Relaxed surfaces of Nb2Se4LiAlCl3 (R3)

Miller indices refer to the conventional cell with roughly a = 6.9 Å, c = 38.0 Å. A slab's termination, or an adsorbate's site, needn't be the most stable one. Unless it was free, the lattice is the bulk crystal's, which may come from another functional.

A (0001) slab (2 Al, 6 Cl, 2 Li, 4 Nb and 8 Se atoms), relaxed in r2SCAN+rVV10 with the first 12 atoms held:
22
Lattice="6.9587 0 0 -3.4793 6.0264 0 0 0 24.3261" pbc="T T F"
Se 3.466 0.001 10.487
Se 1.747 3.025 10.487
Se 5.225 3.001 10.487
Se 0 0 10.572
Nb 3.479 2.009 12.163
Nb 0.001 2.118 12.161
Nb -1.646 4.967 12.161
Nb 1.645 4.968 12.161
Se 0 0 13.751
Se -1.744 3.023 13.837
Se 1.733 3.004 13.837
Se 0.011 6.025 13.837
Cl 5.02 0.516 7.379
Cl 1.417 1.421 7.379
Cl 4.002 4.089 7.379
Al 0 0 8.117
Li 3.479 2.009 8.555
Li 3.479 2.009 15.762
Al 0 0 16.207
Cl 1.937 0.525 16.944
Cl 5.535 1.415 16.944
Cl 2.966 4.086 16.944
